Relaxed structures: ScAgTe2

In ScAgTe2, every Te atom was replaced by S or Se. Each began in the structure of ScAgTe2, and the atoms and the lattice relaxed within its symmetry.

ScAgTe2 (P-421m), relaxed in r2SCAN (our DFT code):
{"group": "P-42_1m", "cell": {"a": 6.933, "c": 4.48}, "sites": [["Ag", "2a", 0, 0, 0], ["Sc", "2c", 0, 0.5, 0.8025], ["Te", "4e", 0.1998, 0.6998, 0.2899]]}

ScAgTe2 (P-421m), relaxed in PBEsol (our DFT code):
{"group": "P-42_1m", "cell": {"a": 6.679, "c": 4.554}, "sites": [["Ag", "2a", 0, 0, 0], ["Sc", "2c", 0, 0.5, 0.8229], ["Te", "4e", 0.2007, 0.7007, 0.3053]]}

ScAgTe2 (P-421m), relaxed in LDA (VASP):
{"group": "P-42_1m", "cell": {"a": 6.591, "c": 4.543}, "sites": [["Ag", "2a", 0, 0, 0], ["Sc", "2c", 0, 0.5, 0.8241], ["Te", "4e", 0.2006, 0.7006, 0.3069]]}

ScAgTe2 (P-421m), relaxed in r2SCAN+D3(BJ)-ATM (our DFT code):
{"group": "P-42_1m", "cell": {"a": 6.887, "c": 4.457}, "sites": [["Ag", "2a", 0, 0, 0], ["Sc", "2c", 0, 0.5, 0.8055], ["Te", "4e", 0.2002, 0.7002, 0.2933]]}

ScAgTe2 (P-421m), relaxed in MS0 (VASP):
{"group": "P-42_1m", "cell": {"a": 6.8, "c": 4.598}, "sites": [["Ag", "2a", 0, 0, 0], ["Sc", "2c", 0, 0.5, 0.8033], ["Te", "4e", 0.1985, 0.6985, 0.2895]]}

ScAgS2 (P-421m), relaxed in r2SCAN (our DFT code):
{"group": "P-42_1m", "cell": {"a": 6.359, "c": 3.829}, "sites": [["Ag", "2a", 0, 0, 0], ["S", "4e", 0.1965, 0.6965, 0.2796], ["Sc", "2c", 0, 0.5, 0.7829]]}

ScAgS2 (P-421m), relaxed in PBEsol (our DFT code):
{"group": "P-42_1m", "cell": {"a": 6.206, "c": 3.846}, "sites": [["Ag", "2a", 0, 0, 0], ["S", "4e", 0.1993, 0.6993, 0.2898], ["Sc", "2c", 0, 0.5, 0.7979]]}

ScAgSe2 (P-421m), relaxed in LDA (VASP):
{"group": "P-42_1m", "cell": {"a": 6.311, "c": 4.079}, "sites": [["Ag", "2a", 0, 0, 0], ["Sc", "2c", 0, 0.5, 0.8179], ["Se", "4e", 0.2017, 0.7017, 0.3031]]}

ScAgSe2 (P-421m), relaxed in r2SCAN+D3(BJ)-ATM (our DFT code):
{"group": "P-42_1m", "cell": {"a": 6.549, "c": 4.025}, "sites": [["Ag", "2a", 0, 0, 0], ["Sc", "2c", 0, 0.5, 0.7981], ["Se", "4e", 0.199, 0.699, 0.2902]]}

ScAgSe2 (P-421m), relaxed in MS0 (VASP):
{"group": "P-42_1m", "cell": {"a": 6.513, "c": 4.143}, "sites": [["Ag", "2a", 0, 0, 0], ["Sc", "2c", 0, 0.5, 0.7998], ["Se", "4e", 0.1987, 0.6987, 0.2862]]}
